Relaxed surfaces of OSc2Mg2 (Fd-3m)

Miller indices refer to the conventional cell with roughly a = 9.4 Å. A slab's termination, or an adsorbate's site, needn't be the most stable one. Unless it was free, the lattice is the bulk crystal's, which may come from another functional.

A (111) slab (12 Mg, 6 O and 12 Sc atoms), relaxed in r2SCAN+rVV10 with the first 10 atoms held:
30
Lattice="6.6402 0 0 -3.3201 5.7506 0 0 0 29.1319" pbc="T T F"
O -1.66 4.792 12.872
Sc 1.66 0.958 13.549
Mg 4.98 0.958 13.549
Sc 0 3.834 13.549
Sc 3.32 3.834 13.549
O 1.66 2.875 14.227
Mg 0 0 16.26
Mg 3.32 0 16.26
Mg -1.66 2.875 16.26
Sc 1.66 2.875 16.26
O 4.98 0.958 7.474
Sc 3.393 0.042 8.251
Sc 6.567 0.042 8.251
Sc 4.98 2.791 8.251
Mg 1.66 2.875 8.405
O -1.66 4.792 8.646
Sc -1.66 4.792 10.824
Mg -0.029 1.9 10.9
Mg 3.349 1.9 10.9
Mg 1.66 4.826 10.9
O 1.66 2.875 18.311
Mg -1.66 4.792 18.909
Sc -0.002 1.916 18.97
Sc 3.322 1.916 18.97
Sc 1.66 4.795 18.97
O 4.98 0.958 19.687
Mg 1.66 0.911 21.591
Sc 4.98 0.958 21.636
Mg -0.041 3.857 21.591
Mg 3.361 3.857 21.591

A (331) slab (20 Mg, 10 O and 20 Sc atoms), relaxed in r2SCAN+rVV10 with the first 16 atoms held:
50
Lattice="6.6402 0 0 3.3201 14.4719 0 0 0 25.6718" pbc="T T F"
O 1.66 4.189 10.951
Mg 3.32 0.762 11.759
Mg 6.64 0.762 11.759
Sc 4.98 7.998 11.759
Mg 8.3 7.998 11.759
O 8.3 11.806 12.567
Sc 1.66 3.428 12.836
Mg 4.98 3.428 12.836
Sc 3.32 10.664 12.836
Sc 6.64 10.664 12.836
O 4.98 9.521 13.105
Mg 3.32 6.093 13.913
Mg 6.64 6.093 13.913
Mg 4.98 13.329 13.913
Sc 8.3 13.329 13.913
O 1.66 2.666 14.721
Mg 3.378 4.692 7.628
Mg 6.582 4.692 7.628
O 1.66 1.03 8.291
Sc 4.98 7.273 8.588
Mg 8.3 7.33 8.641
Sc 3.322 0.034 8.743
Sc 6.639 0.034 8.743
O 8.3 13.411 8.771
Sc 1.66 2.661 9.522
Mg 4.98 2.679 9.659
Mg 3.331 9.849 9.668
Mg 6.629 9.849 9.668
O 4.98 6.484 10.38
Sc 8.3 12.5 10.601
Sc 3.316 5.327 10.697
Sc 6.644 5.327 10.697
Mg 4.98 12.538 10.727
Mg 8.3 8.687 14.901
Sc 3.315 1.497 14.975
Sc 6.645 1.497 14.975
Sc 4.98 8.715 14.989
O 4.98 0.367 15.41
Mg 4.98 4.255 15.943
Mg 3.322 11.402 15.939
Mg 6.638 11.402 15.939
Sc 1.66 4.224 16.088
Mg 4.98 13.866 16.986
Sc 3.248 6.878 17.052
Sc 6.713 6.878 17.052
O 4.98 8.017 17.091
Sc 8.3 13.787 17.051
O 1.66 5.731 17.402
Mg 8.3 9.662 17.882
Sc 4.98 9.768 17.949

A (110) slab (16 Mg, 8 O and 16 Sc atoms), relaxed in r2SCAN+rVV10 with the first 20 atoms held:
40
Lattice="6.6402 0 0 0 9.3906 0 0 0 26.5203" pbc="T T F"
Sc 1.66 2.348 10.77
Mg 4.98 2.348 10.77
Mg 1.66 7.043 10.77
Sc 4.98 7.043 10.77
Sc 0 0 12.43
Sc 3.32 0 12.43
O 1.66 1.174 12.43
Mg 0 4.695 12.43
Mg 3.32 4.695 12.43
O 4.98 8.217 12.43
Sc 1.66 2.348 14.09
Mg 4.98 2.348 14.09
Mg 1.66 7.043 14.09
Sc 4.98 7.043 14.09
Mg 0 0 15.75
Mg 3.32 0 15.75
O 1.66 3.521 15.75
Sc 0 4.695 15.75
Sc 3.32 4.695 15.75
O 4.98 5.869 15.75
Sc 1.66 2.101 7.604
Sc 4.98 7.29 7.604
Mg 4.98 2.178 7.661
Mg 1.66 7.212 7.661
O 1.66 3.491 8.975
O 4.98 5.9 8.975
Sc 0 4.695 9.102
Sc 3.32 4.695 9.102
Mg 0 0 9.203
Mg 3.32 0 9.203
Mg 4.98 2.333 17.343
Mg 1.66 7.057 17.343
Sc 1.66 2.349 17.477
Sc 4.98 7.042 17.477
Sc 0 0 18.869
Sc 3.32 0 18.869
Mg 0 4.695 18.877
Mg 3.32 4.695 18.877
O 1.66 1.069 19.076
O 4.98 8.322 19.076

A (211) slab (24 Mg, 12 O and 24 Sc atoms), relaxed in r2SCAN+rVV10 with the first 26 atoms held:
60
Lattice="6.6402 0 0 0 16.2651 0 0 0 26.4011" pbc="T T F"
Sc 1.66 0 11.284
Mg 4.98 0 11.284
O 4.98 6.099 11.284
Mg 1.66 8.133 11.284
Sc 4.98 8.133 11.284
O 4.98 10.166 11.284
Sc 0 5.422 12.242
Sc 3.32 5.422 12.242
Mg 0 13.554 12.242
Mg 3.32 13.554 12.242
O 1.66 0.678 13.201
Sc 1.66 2.711 13.201
Mg 4.98 2.711 13.201
O 1.66 4.744 13.201
Mg 1.66 10.843 13.201
Sc 4.98 10.843 13.201
Sc 0 0 14.159
Sc 3.32 0 14.159
Mg 0 8.133 14.159
Mg 3.32 8.133 14.159
Sc 1.66 5.422 15.117
Mg 4.98 5.422 15.117
O 4.98 11.521 15.117
Mg 1.66 13.554 15.117
Sc 4.98 13.554 15.117
O 4.98 15.587 15.117
O 4.98 0.687 7.463
Sc 4.98 2.598 7.589
Mg 1.66 2.659 7.764
Sc 3.379 0.024 8.491
Sc 6.582 0.024 8.491
Mg 0.076 7.882 8.632
Mg 3.244 7.882 8.632
O 1.66 15.521 9.235
Mg 1.66 5.325 9.365
Sc 4.98 5.368 9.444
O 1.66 11.537 9.39
Mg 4.98 13.591 9.536
Sc 1.66 13.494 9.551
Sc 0.045 10.815 10.311
Sc 3.275 10.815 10.311
Mg 3.378 2.702 10.359
Mg 6.582 2.702 10.359
Mg 0.032 2.714 16.005
Mg 3.288 2.714 16.005
Sc 0.013 10.864 16.076
Sc 3.307 10.864 16.076
Mg 4.98 8.152 16.782
Sc 4.98 0.044 16.946
Sc 1.66 8.126 16.885
Mg 1.66 0.041 16.95
O 1.66 10.144 17.195
O 1.66 6.282 17.675
Sc 3.42 5.306 17.884
Sc 6.541 5.306 17.884
Mg 0.043 13.704 17.857
Mg 3.277 13.704 17.857
Mg 4.98 11.218 18.738
Sc 1.66 11.212 18.821
O 4.98 5.302 18.939
